Relaxed structures from a DFT study of CH4 adsorbed on Ge(100)-(2×1), with one H on each dimer atom

They can include metastable forms and reference structures, such as a clean host or a free molecule. Learned potentials proposed many of the starting structures, and made any amorphous part.

A slab (CGe56H28), relaxed in r2SCAN+rVV10 with the first 32 atoms held:
85
Lattice="11.3135 0 0 0 11.3135 0 0 0 28" pbc="T T F"
H 3.677 0.849 5.007
H 9.331 0.846 5
H 4.808 1.98 5.007
H 10.467 1.982 5
H 0.846 3.674 5
H 6.505 3.677 5.007
H 1.982 4.811 5
H 7.637 4.808 5.007
H 3.674 6.503 5
H 9.334 6.505 5.007
H 4.811 7.639 5
H 10.465 7.637 5.007
H 0.849 9.334 5.007
H 6.503 9.331 5
H 1.98 10.465 5.007
H 7.639 10.467 5
Ge 2.828 0 5.937
Ge 8.485 0 5.937
Ge 0 2.828 5.937
Ge 5.657 2.828 5.937
Ge 2.828 5.657 5.937
Ge 8.485 5.657 5.937
Ge 0 8.485 5.937
Ge 5.657 8.485 5.937
Ge 1.414 1.414 7.352
Ge 7.071 1.414 7.352
Ge 4.243 4.243 7.352
Ge 9.899 4.243 7.352
Ge 1.414 7.071 7.352
Ge 7.071 7.071 7.352
Ge 4.243 9.899 7.352
Ge 9.899 9.899 7.352
Ge 11.291 0.023 8.758
Ge 8.508 2.807 8.758
Ge 2.805 2.851 8.758
Ge 0.022 5.634 8.758
Ge 5.635 5.679 8.758
Ge 2.85 8.463 8.758
Ge 8.463 8.507 8.758
Ge 5.678 11.291 8.758
Ge 4.241 1.414 10.083
Ge 7.072 4.243 10.083
Ge 9.899 7.069 10.083
Ge 1.415 9.901 10.083
Ge 9.902 1.417 10.255
Ge 1.413 4.241 10.255
Ge 4.242 7.07 10.253
Ge 7.071 9.899 10.253
Ge 2.827 0.001 11.447
Ge 5.657 2.829 11.441
Ge 8.486 5.655 11.447
Ge 0 8.485 11.441
Ge 8.487 0.002 11.709
Ge 0.001 2.829 11.721
Ge 2.827 5.655 11.713
Ge 5.656 8.484 11.71
Ge 1.499 1.331 13.012
Ge 6.99 1.497 12.996
Ge 4.325 4.158 12.999
Ge 9.816 4.327 13.012
Ge 7.152 6.989 12.999
Ge 1.33 7.153 12.999
Ge 9.983 9.818 12.996
Ge 4.161 9.98 12.999
Ge 5.132 0.527 14.255
Ge 3.37 2.293 14.262
Ge 7.948 3.359 14.261
Ge 6.185 5.126 14.258
Ge 10.778 6.199 14.262
Ge 9.012 7.96 14.255
Ge 2.298 9.014 14.258
Ge 0.531 10.776 14.261
H 5.511 0.151 15.698
H 3.016 2.667 15.71
H 0.059 2.889 15.653
H 8.309 2.975 15.705
H 5.807 5.503 15.701
H 11.152 5.845 15.71
H 8.636 8.339 15.698
H 2.675 8.635 15.701
H 0.146 11.137 15.705
C 0.166 2.99 16.733
H 0.917 3.747 16.95
H 0.477 2.036 17.154
H 10.525 3.289 17.163

A slab (CGe56H28), relaxed in r2SCAN+rVV10 with the first 32 atoms held:
85
Lattice="11.3135 0 0 0 11.3135 0 0 0 28" pbc="T T F"
H 3.677 0.849 5.007
H 9.331 0.846 5
H 4.808 1.98 5.007
H 10.467 1.982 5
H 0.846 3.674 5
H 6.505 3.677 5.007
H 1.982 4.811 5
H 7.637 4.808 5.007
H 3.674 6.503 5
H 9.334 6.505 5.007
H 4.811 7.639 5
H 10.465 7.637 5.007
H 0.849 9.334 5.007
H 6.503 9.331 5
H 1.98 10.465 5.007
H 7.639 10.467 5
Ge 2.828 0 5.937
Ge 8.485 0 5.937
Ge 0 2.828 5.937
Ge 5.657 2.828 5.937
Ge 2.828 5.657 5.937
Ge 8.485 5.657 5.937
Ge 0 8.485 5.937
Ge 5.657 8.485 5.937
Ge 1.414 1.414 7.352
Ge 7.071 1.414 7.352
Ge 4.243 4.243 7.352
Ge 9.899 4.243 7.352
Ge 1.414 7.071 7.352
Ge 7.071 7.071 7.352
Ge 4.243 9.899 7.352
Ge 9.899 9.899 7.352
Ge 11.291 0.023 8.758
Ge 8.508 2.807 8.758
Ge 2.805 2.851 8.758
Ge 0.022 5.634 8.758
Ge 5.635 5.679 8.758
Ge 2.85 8.463 8.758
Ge 8.463 8.507 8.758
Ge 5.678 11.291 8.758
Ge 4.241 1.414 10.083
Ge 7.072 4.243 10.083
Ge 9.899 7.069 10.083
Ge 1.415 9.901 10.083
Ge 9.902 1.417 10.255
Ge 1.413 4.241 10.255
Ge 4.242 7.07 10.253
Ge 7.071 9.9 10.253
Ge 2.827 0.002 11.447
Ge 5.657 2.829 11.441
Ge 8.486 5.655 11.447
Ge 0 8.485 11.441
Ge 8.487 0.002 11.709
Ge 0.001 2.829 11.721
Ge 2.827 5.656 11.713
Ge 5.656 8.485 11.71
Ge 1.499 1.332 13.012
Ge 6.99 1.498 12.996
Ge 4.325 4.159 12.999
Ge 9.816 4.328 13.012
Ge 7.152 6.989 12.999
Ge 1.33 7.154 12.999
Ge 9.983 9.819 12.996
Ge 4.161 9.981 12.999
Ge 5.132 0.528 14.255
Ge 3.37 2.293 14.262
Ge 7.948 3.36 14.261
Ge 6.186 5.127 14.258
Ge 10.778 6.199 14.262
Ge 9.012 7.961 14.255
Ge 2.298 9.014 14.258
Ge 0.531 10.777 14.261
H 5.512 0.151 15.698
H 3.016 2.668 15.71
H 0.058 2.885 15.653
H 8.309 2.976 15.705
H 5.808 5.504 15.701
H 11.153 5.845 15.71
H 8.636 8.341 15.698
H 2.675 8.636 15.701
H 0.147 11.138 15.705
C 0.158 2.983 16.734
H 0.91 3.737 16.958
H 0.463 2.027 17.155
H 10.515 3.284 17.157

A slab (CGe56H28), relaxed in r2SCAN+rVV10 with the first 32 atoms held:
85
Lattice="11.3135 0 0 0 11.3135 0 0 0 28" pbc="T T F"
H 3.677 0.849 5.007
H 9.331 0.846 5
H 4.808 1.98 5.007
H 10.467 1.982 5
H 0.846 3.674 5
H 6.505 3.677 5.007
H 1.982 4.811 5
H 7.637 4.808 5.007
H 3.674 6.503 5
H 9.334 6.505 5.007
H 4.811 7.639 5
H 10.465 7.637 5.007
H 0.849 9.334 5.007
H 6.503 9.331 5
H 1.98 10.465 5.007
H 7.639 10.467 5
Ge 2.828 0 5.937
Ge 8.485 0 5.937
Ge 0 2.828 5.937
Ge 5.657 2.828 5.937
Ge 2.828 5.657 5.937
Ge 8.485 5.657 5.937
Ge 0 8.485 5.937
Ge 5.657 8.485 5.937
Ge 1.414 1.414 7.352
Ge 7.071 1.414 7.352
Ge 4.243 4.243 7.352
Ge 9.899 4.243 7.352
Ge 1.414 7.071 7.352
Ge 7.071 7.071 7.352
Ge 4.243 9.899 7.352
Ge 9.899 9.899 7.352
Ge 11.291 0.022 8.758
Ge 8.507 2.806 8.758
Ge 2.806 2.852 8.758
Ge 0.023 5.635 8.758
Ge 5.634 5.679 8.758
Ge 2.85 8.462 8.758
Ge 8.463 8.507 8.758
Ge 5.679 11.292 8.758
Ge 4.243 1.416 10.083
Ge 7.069 4.242 10.083
Ge 9.901 7.071 10.083
Ge 1.414 9.898 10.083
Ge 9.9 1.415 10.253
Ge 1.415 4.244 10.255
Ge 4.24 7.069 10.255
Ge 7.071 9.899 10.253
Ge 2.828 0 11.441
Ge 5.655 2.83 11.447
Ge 8.485 5.657 11.441
Ge 0.002 8.484 11.447
Ge 8.486 0.001 11.71
Ge 0.001 2.83 11.713
Ge 2.828 5.656 11.721
Ge 5.655 8.484 11.71
Ge 1.498 1.332 12.999
Ge 6.99 1.496 12.999
Ge 4.326 4.158 13.012
Ge 9.817 4.327 12.999
Ge 7.152 6.988 12.996
Ge 1.329 7.154 13.012
Ge 9.981 9.819 12.999
Ge 4.159 9.981 12.996
Ge 5.129 0.525 14.255
Ge 3.364 2.287 14.262
Ge 7.956 3.358 14.258
Ge 6.194 5.125 14.261
Ge 10.771 6.192 14.262
Ge 9.01 7.958 14.255
Ge 2.297 9.023 14.261
Ge 0.53 10.785 14.258
H 2.774 5.608 15.644
H 5.506 0.146 15.698
H 2.99 2.641 15.71
H 8.335 2.982 15.701
H 5.833 5.51 15.705
H 11.125 5.818 15.71
H 8.631 8.334 15.698
H 2.682 8.663 15.705
H 0.153 11.163 15.701
C 2.662 5.507 16.724
H 1.919 4.742 16.938
H 2.339 6.458 17.142
H 3.618 5.219 17.158

A slab (CGe56H28), relaxed in r2SCAN+rVV10 with the first 32 atoms held:
85
Lattice="11.3135 0 0 0 11.3135 0 0 0 28" pbc="T T F"
H 3.677 0.849 5.007
H 9.331 0.846 5
H 4.808 1.98 5.007
H 10.467 1.982 5
H 0.846 3.674 5
H 6.505 3.677 5.007
H 1.982 4.811 5
H 7.637 4.808 5.007
H 3.674 6.503 5
H 9.334 6.505 5.007
H 4.811 7.639 5
H 10.465 7.637 5.007
H 0.849 9.334 5.007
H 6.503 9.331 5
H 1.98 10.465 5.007
H 7.639 10.467 5
Ge 2.828 0 5.937
Ge 8.485 0 5.937
Ge 0 2.828 5.937
Ge 5.657 2.828 5.937
Ge 2.828 5.657 5.937
Ge 8.485 5.657 5.937
Ge 0 8.485 5.937
Ge 5.657 8.485 5.937
Ge 1.414 1.414 7.352
Ge 7.071 1.414 7.352
Ge 4.243 4.243 7.352
Ge 9.899 4.243 7.352
Ge 1.414 7.071 7.352
Ge 7.071 7.071 7.352
Ge 4.243 9.899 7.352
Ge 9.899 9.899 7.352
Ge 11.29 0.022 8.758
Ge 8.506 2.806 8.758
Ge 2.807 2.851 8.758
Ge 0.023 5.634 8.758
Ge 5.635 5.678 8.758
Ge 2.851 8.462 8.758
Ge 8.463 8.508 8.758
Ge 5.679 11.292 8.758
Ge 4.244 1.416 10.085
Ge 7.07 4.241 10.085
Ge 9.9 7.072 10.081
Ge 1.414 9.899 10.081
Ge 9.898 1.414 10.254
Ge 1.416 4.242 10.254
Ge 4.242 7.069 10.254
Ge 7.071 9.9 10.254
Ge 2.828 -0.001 11.441
Ge 8.486 5.657 11.441
Ge 0 8.485 11.444
Ge 5.656 2.829 11.451
Ge 8.484 0.001 11.716
Ge 0 2.828 11.712
Ge 2.83 5.655 11.717
Ge 5.657 8.485 11.712
Ge 1.497 1.33 12.998
Ge 6.987 1.497 13.009
Ge 4.325 4.159 13.012
Ge 9.817 4.326 12.998
Ge 7.155 6.988 12.998
Ge 1.331 7.154 13.002
Ge 9.982 9.816 13.002
Ge 4.159 9.981 12.998
Ge 5.122 0.527 14.263
Ge 3.355 2.293 14.265
Ge 7.958 3.363 14.262
Ge 6.192 5.13 14.264
Ge 10.781 6.188 14.259
Ge 9.016 7.953 14.259
Ge 2.297 9.017 14.259
Ge 0.532 10.782 14.259
H 5.496 0.137 15.702
H 2.962 2.663 15.704
H 8.348 2.989 15.702
H 5.823 5.523 15.704
H 11.158 5.809 15.702
H 8.637 8.329 15.702
H 2.676 8.64 15.702
H 0.156 11.161 15.702
H 5.742 2.77 16.671
C 5.473 2.979 17.705
H 4.724 3.768 17.73
H 5.07 2.077 18.161
H 6.361 3.299 18.247
